Relaxed structures from a DFT study of these cases:
- the reaction Mg* + F* + HCOOH(g) → Mg(HCOO)* + HF(g) at a top Mg atom (originally bonded to 5 F) on MgF2(110)
- the reaction Mg(HCOO)* + F* → Mg vacancy + MgF(HCOO)(g) at a top Mg atom (originally bonded to 5 F) on MgF2(110)
- the reaction Mg* + 2 F* → Mg vacancy + MgF2(g) at a top Mg atom (originally bonded to 5 F) on MgF2(110)
- the reaction Mg* + 2 F* + HCOOH(g) → Mg vacancy + MgF(HCOO)(g) + HF(g) at a top Mg atom (originally bonded to 5 F) on MgF2(110)
- the vacancy left by removing a top Mg atom (originally bonded to 5 F) and 2 F on MgF2(110)
- the etch reaction MgF2(s) + HCOOH(g) → MgF(HCOO)(g) + HF(g) of bulk MgF2 (P42/mnm)
- a top Mg atom (originally bonded to 5 F) carrying 1 HCOO (the surface has 1 F fewer) on MgF2(110)

They can include metastable forms and reference structures, such as a clean host or a free molecule. Learned potentials proposed many of the starting structures, and made any amorphous part.

A slab (1 C, 95 F, 1 H, 48 Mg and 2 O atoms), relaxed in r2SCAN+rVV10 with the first 40 atoms held:
147
Lattice="13.0206 0 0 6.5103 12.1487 0 0 0 30" pbc="T T F"
F 0.002 -0.001 6
F 6.512 -0.001 6
F 6.512 3.036 6
F 13.023 3.036 6
F 6.512 6.074 6
F 13.022 6.073 6
F 6.512 9.111 6
F 13.022 9.111 6
Mg 6.51 1.518 7.135
Mg 13.02 1.518 7.135
Mg 6.51 4.555 7.135
Mg 13.02 4.555 7.135
Mg 6.51 7.592 7.135
Mg 13.02 7.592 7.135
Mg 6.51 10.629 7.135
Mg 13.02 10.629 7.135
F 2.028 1.517 7.167
F 4.482 1.518 7.162
F 8.538 1.517 7.167
F 10.992 1.518 7.162
F 4.481 4.555 7.162
F 8.538 4.554 7.167
F 10.992 4.554 7.162
F 15.048 4.555 7.167
F 4.481 7.592 7.163
F 8.538 7.591 7.167
F 10.992 7.591 7.162
F 15.048 7.592 7.167
F 8.538 10.629 7.167
F 10.992 10.629 7.162
F 15.048 10.629 7.167
F 17.503 10.629 7.162
Mg 3.255 -0.001 7.346
Mg 9.765 -0.001 7.346
Mg 3.255 3.036 7.346
Mg 9.765 3.036 7.346
Mg 3.255 6.074 7.346
Mg 9.765 6.073 7.346
Mg 9.765 9.11 7.346
Mg 16.275 9.111 7.346
F 0.002 0.003 8.545
F 13.023 6.07 8.545
F 6.52 9.112 8.548
F 13.031 9.109 8.548
F 6.515 -0.001 8.55
F 6.516 3.036 8.552
F 13.024 3.037 8.55
F 6.514 6.074 8.55
F 3.234 0.015 9.26
F 9.754 0.001 9.259
F 3.227 3.036 9.275
F 9.754 3.037 9.259
F 9.754 6.072 9.26
F 16.254 6.058 9.26
F 9.747 9.105 9.255
F 16.258 9.116 9.255
Mg 6.494 0.001 10.535
F 5.206 1.52 10.52
Mg 9.755 1.518 10.53
F 11.712 1.519 10.514
Mg 6.496 3.036 10.54
Mg 13.006 3.037 10.524
F 5.206 4.553 10.52
Mg 9.755 4.555 10.53
F 11.712 4.554 10.515
Mg 6.494 6.072 10.535
Mg 13.006 6.082 10.515
F 5.21 7.6 10.503
Mg 9.759 7.59 10.533
F 11.713 7.6 10.499
F 14.313 7.592 10.546
Mg 16.275 7.595 10.514
Mg 6.507 9.109 10.532
Mg 13.017 9.113 10.532
F 7.803 10.63 10.546
Mg 9.764 10.627 10.514
F 11.721 10.621 10.503
Mg 16.27 10.632 10.533
F 18.223 10.621 10.499
Mg 19.516 12.14 10.515
F 1.279 1.517 10.58
Mg 3.247 1.53 10.578
F 7.802 1.517 10.551
Mg 3.247 4.543 10.578
F 7.802 4.556 10.551
F 14.299 4.555 10.581
F 7.804 7.587 10.553
F 14.315 10.635 10.553
F 9.787 0.004 11.813
F 9.774 3.036 11.809
F 3.303 6.108 11.786
F 9.787 6.069 11.813
F 9.776 9.107 11.802
F 16.286 9.114 11.802
F 9.813 12.113 11.786
F 3.28 3.036 11.865
F 6.483 3.036 12.524
F 12.895 3.036 12.535
F 6.464 6.075 12.52
F 12.909 6.114 12.493
F 6.476 9.111 12.52
F 12.986 9.111 12.52
F 12.974 12.146 12.52
F 19.419 12.109 12.493
F 1.953 1.427 13.634
F 14.973 4.646 13.633
Mg 9.755 0.003 13.725
Mg 9.708 3.036 13.716
Mg 9.754 6.07 13.724
Mg 16.275 6.081 13.691
Mg 9.75 9.108 13.714
Mg 16.26 9.114 13.714
Mg 9.765 12.141 13.692
Mg 13.005 1.477 13.822
Mg 13.004 4.595 13.822
Mg 6.461 1.519 13.942
F 8.517 1.504 13.876
Mg 3.154 3.037 13.87
Mg 6.462 4.554 13.942
F 8.517 4.568 13.875
F 4.468 7.606 13.928
Mg 6.495 7.591 13.934
F 8.523 7.589 13.873
Mg 13.007 7.599 13.936
F 15.03 7.596 13.87
Mg 6.497 10.622 13.936
F 8.52 10.626 13.871
F 10.979 10.615 13.928
Mg 13.006 10.63 13.934
F 15.034 10.632 13.873
F 4.438 1.508 13.953
F 10.984 1.549 13.965
F 10.983 4.524 13.965
F 4.438 4.565 13.953
F 10.976 7.587 13.952
F 17.486 10.634 13.952
F 0.019 0.029 15.047
F 13.041 6.043 15.047
F 6.55 3.036 15.072
F 6.522 6.077 15.072
F 6.524 9.111 15.075
F 13.034 9.11 15.075
F 13.032 12.144 15.072
O 13.279 3.037 15.174
O 2.418 3.038 15.778
C 14.228 3.039 16.04
H 13.922 3.04 17.096

A molecule (1 C, 1 F, 1 H, 1 Mg and 2 O atoms), relaxed in r2SCAN+rVV10:
6
pbc="F F F"
Mg 0.649 1.012 0.157
F 1.586 2.469 0.381
O 0.092 -0.436 -1.108
C -0.578 -0.9 -0.139
O -0.584 -0.328 0.99
H -1.166 -1.816 -0.282
